Relaxed crystal structures

Ta3Ir3Bi2 (P4/nmm), relaxed in r2SCAN+rVV10:
{"group": "P4/nmm", "origin": 2, "cell": {"a": 4.415, "c": 16.841}, "sites": [["Ta", "2a", 0.75, 0.25, 0], ["Ta", "4f", 0.75, 0.25, 0.3954], ["Ir", "2c", 0.25, 0.25, 0.0779], ["Ir", "2c", 0.25, 0.25, 0.4724], ["Ir", "2c", 0.25, 0.25, 0.6847], ["Bi", "2c", 0.25, 0.25, 0.2535], ["Bi", "2c", 0.25, 0.25, 0.8584]]}

Ta3Ir3Bi2 (Amm2), relaxed in r2SCAN+rVV10:
{"group": "Amm2", "cell": {"a": 4.041, "b": 4.047, "c": 40.298}, "sites": [["Ta", "2a", 0, 0, 0], ["Ta", "2b", 0.5, 0, 0.5005], ["Ir", "2b", 0.5, 0, 0.0476], ["Ir", "2a", 0, 0, 0.5456], ["Ta", "2a", 0, 0, 0.0945], ["Ta", "2b", 0.5, 0, 0.5945], ["Ir", "2b", 0.5, 0, 0.1428], ["Ir", "2a", 0, 0, 0.6426], ["Ta", "2a", 0, 0, 0.1886], ["Ta", "2b", 0.5, 0, 0.6917], ["Ir", "2b", 0.5, 0, 0.2348], ["Ir", "2a", 0, 0, 0.7347], ["Bi", "2a", 0, 0, 0.2829], ["Bi", "2b", 0.5, 0, 0.8439], ["Bi", "2a", 0, 0, 0.3809], ["Bi", "2b", 0.5, 0, 0.9455]]}

TaIr (P4/mmm), relaxed in r2SCAN+rVV10:
{"group": "P4/mmm", "cell": {"a": 2.861, "c": 3.836}, "sites": [["Ta", "1a", 0, 0, 0], ["Ir", "1d", 0.5, 0.5, 0.5]]}

Ta3Ir3Bi2 (P4/nmm), relaxed in r2SCAN+rVV10:
{"group": "P4/nmm", "origin": 2, "cell": {"a": 4.047, "c": 95.499}, "sites": [["Ta", "2a", 0.75, 0.25, 0], ["Ta", "4f", 0.75, 0.25, 0.0401], ["Ta", "4f", 0.75, 0.25, 0.0803], ["Ta", "4f", 0.75, 0.25, 0.1204], ["Ta", "4f", 0.75, 0.25, 0.1606], ["Ta", "4f", 0.75, 0.25, 0.2007], ["Ta", "4f", 0.75, 0.25, 0.2409], ["Ta", "4f", 0.75, 0.25, 0.281], ["Ir", "2c", 0.25, 0.25, 0.0201], ["Ir", "2c", 0.25, 0.25, 0.0602], ["Ir", "2c", 0.25, 0.25, 0.1004], ["Ir", "2c", 0.25, 0.25, 0.1405], ["Ir", "2c", 0.25, 0.25, 0.1807], ["Ir", "2c", 0.25, 0.25, 0.2208], ["Ir", "2c", 0.25, 0.25, 0.2607], ["Ir", "2c", 0.25, 0.25, 0.9799], ["Ir", "2c", 0.25, 0.25, 0.9398], ["Ir", "2c", 0.25, 0.25, 0.8996], ["Ir", "2c", 0.25, 0.25, 0.8595], ["Ir", "2c", 0.25, 0.25, 0.8193], ["Ir", "2c", 0.25, 0.25, 0.7792], ["Ir", "2c", 0.25, 0.25, 0.7385], ["Ir", "2c", 0.25, 0.25, 0.3004], ["Bi", "2c", 0.25, 0.25, 0.6929], ["Bi", "2c", 0.25, 0.25, 0.331], ["Bi", "2c", 0.25, 0.25, 0.6533], ["Bi", "2c", 0.25, 0.25, 0.3712], ["Bi", "2c", 0.25, 0.25, 0.6125], ["Bi", "2c", 0.25, 0.25, 0.4111], ["Bi", "2c", 0.25, 0.25, 0.5721], ["Bi", "2c", 0.25, 0.25, 0.4513], ["Bi", "2c", 0.25, 0.25, 0.5319], ["Bi", "2c", 0.25, 0.25, 0.4916]]}

TaIr (Pmma), relaxed in r2SCAN+rVV10:
{"group": "Pmma", "cell": {"a": 4.627, "b": 2.819, "c": 4.848}, "sites": [["Ta", "2e", 0.25, 0, 0.1987], ["Ir", "2f", 0.25, 0.5, 0.69]]}

TaIr (Pmma), relaxed in r2SCAN+rVV10:
{"group": "Pmma", "cell": {"a": 13.744, "b": 2.85, "c": 4.813}, "sites": [["Ta", "4i", 0.0856, 0, 0.1755], ["Ta", "2e", 0.25, 0, 0.5534], ["Ir", "4j", 0.082, 0.5, 0.6769], ["Ir", "2f", 0.25, 0.5, 0.0432]]}

Ta3Ir3Bi2 (P-1), relaxed in r2SCAN+rVV10:
{"group": "P-1", "cell": {"a": 4.78, "b": 5.712, "c": 60.396, "alpha": 92.77, "beta": 89.81, "gamma": 89.98}, "sites": [["Ta", "2i", -0.0004, 0.25, -0.0001], ["Ir", "1d", 0.5, 0, 0], ["Ir", "1e", 0.5, 0.5, 0], ["Ta", "2i", 0.3541, 0.2694, 0.038], ["Ta", "2i", 0.3544, 0.7694, 0.038], ["Ir", "2i", 0.8545, 0.0198, 0.038], ["Ir", "2i", 0.8545, 0.5191, 0.0381], ["Ta", "2i", 0.7082, 0.2888, 0.0761], ["Ta", "2i", 0.707, 0.7888, 0.0759], ["Ir", "2i", 0.2088, 0.0391, 0.0761], ["Ir", "2i", 0.2088, 0.5387, 0.0761], ["Ta", "2i", 0.0661, 0.3083, 0.1141], ["Ta", "2i", 0.0655, 0.8082, 0.1139], ["Ir", "2i", 0.5656, 0.058, 0.1142], ["Ir", "2i", 0.5656, 0.5588, 0.1142], ["Ta", "2i", 0.4274, 0.3279, 0.1523], ["Ta", "2i", 0.4275, 0.828, 0.1526], ["Ir", "2i", 0.9265, 0.0771, 0.152], ["Ir", "2i", 0.9264, 0.5784, 0.152], ["Ta", "2i", 0.7834, 0.3473, 0.19], ["Ta", "2i", 0.7845, 0.8474, 0.1906], ["Ir", "2i", 0.2815, 0.0976, 0.1902], ["Ir", "2i", 0.2811, 0.597, 0.1901], ["Ta", "2i", 0.1155, 0.3667, 0.2284], ["Ta", "2i", 0.1176, 0.8668, 0.2283], ["Ir", "2i", 0.6211, 0.1199, 0.2283], ["Ir", "2i", 0.6204, 0.6134, 0.2283], ["Ta", "2i", 0.4625, 0.3869, 0.2658], ["Ta", "2i", 0.4939, 0.8869, 0.2638], ["Ir", "2i", -0.0272, 0.1356, 0.267], ["Ir", "2i", -0.0277, 0.6372, 0.2663], ["Bi", "2i", 0.799, 0.4115, 0.3053], ["Bi", "2i", 0.1692, 0.8946, 0.3049], ["Bi", "2i", 0.7239, 0.9949, 0.3461], ["Bi", "2i", 0.2067, 0.3407, 0.3605], ["Bi", "2i", 0.7514, 0.6763, 0.3855], ["Bi", "2i", 0.2342, 1.0347, 0.4017], ["Bi", "2i", 0.74, 0.3159, 0.4279], ["Bi", "2i", 0.2497, 0.6713, 0.4477], ["Bi", "2i", 0.7328, -0.0057, 0.4673], ["Bi", "2i", 0.2622, 0.3569, 0.4882]]}

Ta3Ir3Bi2 (Cm), relaxed in r2SCAN+rVV10:
{"group": "Cm", "cell": {"a": 8.641, "b": 4.107, "c": 93.147, "beta": 90.07}, "sites": [["Ta", "2a", 0, 0, 0], ["Ir", "2a", 0.2998, 0, 0.0077], ["Ta", "2a", 0.5995, 0, 0.0181], ["Ir", "2a", 0.9001, 0, 0.0268], ["Ta", "2a", 0.202, 0, 0.036], ["Ir", "2a", 0.5019, 0, 0.0461], ["Ta", "2a", 0.8062, 0, 0.0554], ["Ir", "2a", 0.111, 0, 0.065], ["Ta", "2a", 0.4158, 0, 0.0747], ["Ir", "2a", 0.7203, 0, 0.084], ["Ta", "2a", 0.0234, 0, 0.0937], ["Ir", "2a", 0.3265, 0, 0.1032], ["Ta", "2a", 0.6302, 0, 0.1126], ["Ir", "2a", 0.9335, 0, 0.1222], ["Ta", "2a", 0.2375, 0, 0.1317], ["Ir", "2a", 0.5417, 0, 0.1412], ["Ta", "2a", 0.8459, 0, 0.1508], ["Ir", "2a", 0.1498, 0, 0.1603], ["Ta", "2a", 0.4534, 0, 0.1699], ["Ir", "2a", 0.7571, 0, 0.1794], ["Ta", "2a", 0.0608, 0, 0.1888], ["Ir", "2a", 0.3645, 0, 0.1984], ["Ta", "2a", 0.6684, 0, 0.2079], ["Ir", "2a", -0.0274, 0, 0.2175], ["Ta", "2a", 0.2766, 0, 0.227], ["Ir", "2a", 0.5805, 0, 0.2365], ["Ta", "2a", 0.8842, 0, 0.2461], ["Ir", "2a", 0.1878, 0, 0.2556], ["Ta", "2a", 0.4915, 0, 0.2651], ["Ir", "2a", 0.7952, 0, 0.2746], ["Ta", "2a", 0.099, 0, 0.2842], ["Ir", "2a", 0.4029, 0, 0.2937], ["Ta", "2a", 0.7069, 0, 0.3032], ["Ir", "2a", 0.0108, 0, 0.3128], ["Ta", "2a", 0.3148, 0, 0.3223], ["Ir", "2a", 0.6186, 0, 0.3318], ["Ta", "2a", -0.0777, 0, 0.3414], ["Ir", "2a", 0.226, 0, 0.3509], ["Ta", "2a", 0.5297, 0, 0.3604], ["Ir", "2a", 0.8335, 0, 0.37], ["Ta", "2a", 0.1376, 0, 0.3794], ["Ir", "2a", 0.4416, 0, 0.389], ["Ta", "2a", 0.7458, 0, 0.3986], ["Ir", "2a", 0.0495, 0, 0.408], ["Ta", "2a", 0.3526, 0, 0.4176], ["Ir", "2a", 0.6563, 0, 0.4271], ["Ta", "2a", -0.0403, 0, 0.4365], ["Ir", "2a", 0.2636, 0, 0.4462], ["Ta", "2a", 0.5683, 0, 0.4556], ["Ir", "2a", -0.1273, 0, 0.4652], ["Ta", "2a", 0.1783, 0, 0.4749], ["Ir", "2a", 0.4818, 0, 0.4841], ["Ta", "2a", 0.7824, 0, 0.494], ["Ir", "2a", 0.0842, 0, 0.5033], ["Ta", "2a", 0.3831, 0, 0.5123], ["Ir", "2a", 0.685, 0, 0.5233], ["Ta", "2a", -0.006, 0, 0.5311], ["Ir", "2a", 0.3044, 0, 0.541], ["Ta", "2a", 0.6197, 0, 0.5519], ["Ir", "2a", -0.0668, 0, 0.5585], ["Bi", "2a", 0.2571, 0, 0.5735], ["Bi", "2a", 0.0215, 0, 0.6014], ["Bi", "2a", 0.6896, 0, 0.619], ["Bi", "2a", 0.4454, 0, 0.6449], ["Bi", "2a", 0.1096, 0, 0.6626], ["Bi", "2a", 0.8641, 0, 0.6881], ["Bi", "2a", 0.527, 0, 0.7059], ["Bi", "2a", 0.2804, 0, 0.7312], ["Bi", "2a", 0.9425, 0, 0.7491], ["Bi", "2a", 0.6957, 0, 0.7743], ["Bi", "2a", 0.3573, 0, 0.7922], ["Bi", "2a", 0.11, 0, 0.8173], ["Bi", "2a", 0.7717, 0, 0.8352], ["Bi", "2a", 0.5237, 0, 0.8603], ["Bi", "2a", 0.1857, 0, 0.8782], ["Bi", "2a", 0.9355, 0, 0.9033], ["Bi", "2a", 0.5994, 0, 0.9211], ["Bi", "2a", 0.3352, 0, 0.9456], ["Bi", "2a", 1.0099, 0, 0.963], ["Bi", "2a", 0.7054, 0, 0.9862]]}

Ta3Ir3Bi2 (R3m), relaxed in r2SCAN+rVV10:
{"group": "R3m", "cell": {"a": 4.35, "c": 29.478}, "sites": [["Bi", "3a", 0, 0, 0], ["Ta", "3a", 0, 0, 0.1996], ["Ta", "3a", 0, 0, 0.3996], ["Ir", "3a", 0, 0, 0.4902], ["Ta", "3a", 0, 0, 0.5981], ["Ir", "3a", 0, 0, 0.7026], ["Bi", "3a", 0, 0, 0.7957], ["Ir", "3a", 0, 0, 0.9086]]}

Ta3Ir3Bi2 (P21/m), relaxed in r2SCAN+rVV10:
{"group": "P2_1/m", "cell": {"a": 4.074, "b": 4.046, "c": 97.305, "beta": 89.23}, "sites": [["Ta", "2e", 0.75, 0.25, 0], ["Ta", "2e", 0.7373, 0.25, 0.0393], ["Ta", "2e", 0.2373, 0.75, 0.0393], ["Ta", "2e", 0.7246, 0.25, 0.0786], ["Ta", "2e", 0.2246, 0.75, 0.0786], ["Ta", "2e", 0.7118, 0.25, 0.118], ["Ta", "2e", 0.2118, 0.75, 0.118], ["Ta", "2e", 0.6991, 0.25, 0.1573], ["Ta", "2e", 0.1991, 0.75, 0.1573], ["Ta", "2e", 0.6864, 0.25, 0.1966], ["Ta", "2e", 0.1864, 0.75, 0.1966], ["Ta", "2e", 0.6737, 0.25, 0.236], ["Ta", "2e", 0.1737, 0.75, 0.236], ["Ta", "2e", 0.6608, 0.25, 0.2752], ["Ta", "2e", 0.1602, 0.75, 0.2752], ["Ir", "2e", 0.2436, 0.25, 0.0197], ["Ir", "2e", 0.7436, 0.75, 0.0197], ["Ir", "2e", 0.2309, 0.25, 0.059], ["Ir", "2e", 0.7309, 0.75, 0.059], ["Ir", "2e", 0.2182, 0.25, 0.0983], ["Ir", "2e", 0.7182, 0.75, 0.0983], ["Ir", "2e", 0.2054, 0.25, 0.1376], ["Ir", "2e", 0.7055, 0.75, 0.1376], ["Ir", "2e", 0.1928, 0.25, 0.1769], ["Ir", "2e", 0.6927, 0.75, 0.177], ["Ir", "2e", 0.18, 0.25, 0.2163], ["Ir", "2e", 0.68, 0.75, 0.2162], ["Ir", "2e", 0.1675, 0.25, 0.2553], ["Ir", "2e", 0.6671, 0.75, 0.256], ["Ir", "2e", 0.1579, 0.25, 0.2943], ["Bi", "2e", 0.6524, 0.75, 0.3006], ["Bi", "2e", 0.1292, 0.25, 0.3242], ["Bi", "2e", 0.6012, 0.75, 0.3387], ["Bi", "2e", 0.1522, 0.75, 0.3663], ["Bi", "2e", 0.6226, 0.25, 0.3808], ["Bi", "2e", 0.1906, 0.25, 0.4085], ["Bi", "2e", 0.6539, 0.75, 0.4229], ["Bi", "2e", 0.2275, 0.75, 0.4506], ["Bi", "2e", 0.6885, 0.25, 0.465], ["Bi", "2e", 0.2696, 0.25, 0.4928]]}

Ta3Ir3Bi2 (Cm), relaxed in r2SCAN+rVV10:
{"group": "Cm", "cell": {"a": 8.599, "b": 4.102, "c": 94.421, "beta": 89.4}, "sites": [["Ir", "2a", 0, 0, 0], ["Ta", "2a", 0.3004, 0, 0.0061], ["Ta", "2a", 0.5906, 0, 0.0187], ["Ir", "2a", 0.9009, 0, 0.0273], ["Ta", "2a", 0.2089, 0, 0.0376], ["Ir", "2a", 0.5102, 0, 0.0463], ["Ta", "2a", 0.8104, 0, 0.056], ["Ir", "2a", 0.1105, 0, 0.0654], ["Ta", "2a", 0.4121, 0, 0.0747], ["Ir", "2a", 0.714, 0, 0.0843], ["Ta", "2a", 0.0173, 0, 0.0937], ["Ir", "2a", 0.3209, 0, 0.1031], ["Ta", "2a", 0.6235, 0, 0.1126], ["Ir", "2a", 0.9264, 0, 0.1219], ["Ta", "2a", 0.2291, 0, 0.1314], ["Ir", "2a", 0.5316, 0, 0.1408], ["Ta", "2a", 0.8344, 0, 0.1502], ["Ir", "2a", 0.1371, 0, 0.1597], ["Ta", "2a", 0.44, 0, 0.1691], ["Ir", "2a", 0.7429, 0, 0.1785], ["Ta", "2a", 0.0456, 0, 0.188], ["Ir", "2a", 0.3485, 0, 0.1974], ["Ta", "2a", 0.6513, 0, 0.2068], ["Ir", "2a", 0.9539, 0, 0.2163], ["Ta", "2a", 0.2566, 0, 0.2257], ["Ir", "2a", 0.5595, 0, 0.2351], ["Ta", "2a", 0.8622, 0, 0.2445], ["Ir", "2a", 0.1651, 0, 0.254], ["Ta", "2a", 0.4678, 0, 0.2634], ["Ir", "2a", 0.7705, 0, 0.2728], ["Ta", "2a", 0.0731, 0, 0.2822], ["Ir", "2a", 0.3758, 0, 0.2917], ["Ta", "2a", 0.6785, 0, 0.3011], ["Ir", "2a", -0.0187, 0, 0.3105], ["Ta", "2a", 0.2843, 0, 0.32], ["Ir", "2a", 0.5871, 0, 0.3294], ["Ta", "2a", 0.8898, 0, 0.3388], ["Ir", "2a", 0.1924, 0, 0.3483], ["Ta", "2a", 0.495, 0, 0.3576], ["Ir", "2a", 0.7978, 0, 0.3671], ["Ta", "2a", 0.1007, 0, 0.3765], ["Ir", "2a", 0.4037, 0, 0.386], ["Ta", "2a", 0.7067, 0, 0.3955], ["Ir", "2a", 0.0094, 0, 0.4048], ["Ta", "2a", 0.3115, 0, 0.4143], ["Ir", "2a", 0.6141, 0, 0.4237], ["Ta", "2a", 0.9166, 0, 0.433], ["Ir", "2a", 0.2194, 0, 0.4426], ["Ta", "2a", 0.5228, 0, 0.4519], ["Ir", "2a", 0.8261, 0, 0.4614], ["Ta", "2a", 0.1304, 0, 0.471], ["Ir", "2a", 0.4329, 0, 0.4801], ["Ta", "2a", 0.7326, 0, 0.4898], ["Ir", "2a", 0.0335, 0, 0.4991], ["Ta", "2a", 0.3317, 0, 0.508], ["Ir", "2a", 0.6324, 0, 0.5189], ["Ta", "2a", 0.9405, 0, 0.5266], ["Ir", "2a", 0.2499, 0, 0.5363], ["Ta", "2a", 0.5637, 0, 0.5472], ["Ir", "2a", 0.8763, 0, 0.5537], ["Bi", "2a", 0.1987, 0, 0.5686], ["Bi", "2a", -0.0422, 0, 0.5963], ["Bi", "2a", 0.6243, 0, 0.6137], ["Bi", "2a", 0.3758, 0, 0.6395], ["Bi", "2a", 0.0387, 0, 0.657], ["Bi", "2a", 0.7889, 0, 0.6824], ["Bi", "2a", 0.4505, 0, 0.6999], ["Bi", "2a", 0.1999, 0, 0.7251], ["Bi", "2a", 0.8608, 0, 0.7427], ["Bi", "2a", 0.6102, 0, 0.7679], ["Bi", "2a", 0.2711, 0, 0.7855], ["Bi", "2a", 0.0205, 0, 0.8107], ["Bi", "2a", 0.6817, 0, 0.8283], ["Bi", "2a", 0.4313, 0, 0.8536], ["Bi", "2a", 0.0933, 0, 0.8711], ["Bi", "2a", 0.8439, 0, 0.8966], ["Bi", "2a", 0.5078, 0, 0.914], ["Bi", "2a", 0.2603, 0, 0.9402], ["Bi", "2a", -0.0707, 0, 0.9575], ["Bi", "2a", 0.6664, 0, 0.9846]]}

Ta3Ir3Bi2 (P21/c), relaxed in r2SCAN+rVV10:
{"group": "P2_1/c", "cell": {"a": 50.481, "b": 4.369, "c": 5.958, "beta": 93.37}, "sites": [["Ta", "4e", 0.0296, 0.25, 0.0147], ["Ta", "4e", 0.0702, 0.75, 0.2848], ["Ta", "4e", 0.1294, 0.25, 0.3141], ["Ta", "4e", 0.1697, 0.7496, 0.0841], ["Ta", "4e", 0.2296, 0.2499, 0.1138], ["Ta", "4e", 0.2681, 0.75, 0.383], ["Ir", "4e", 0.0183, 0.75, 0.2591], ["Ir", "4e", 0.0814, 0.25, 0.0403], ["Ir", "4e", 0.1181, 0.75, 0.0585], ["Ir", "4e", 0.1812, 0.25, 0.3398], ["Ir", "4e", 0.2177, 0.75, 0.3579], ["Ir", "4e", 0.2801, 0.2373, 0.1389], ["Bi", "4e", 0.3226, 0.6727, 0.1602], ["Bi", "4e", 0.378, 0.1317, 0.189], ["Bi", "4e", 0.4232, 0.6277, 0.2116], ["Bi", "4e", 0.4773, 0.125, 0.2388]]}

TaIr (Cmcm), relaxed in r2SCAN+rVV10:
{"group": "Cmcm", "cell": {"a": 2.946, "b": 10.064, "c": 4.387}, "sites": [["Ta", "4c", 0, 0.149, 0.25], ["Ir", "4c", 0, 0.4084, 0.25]]}
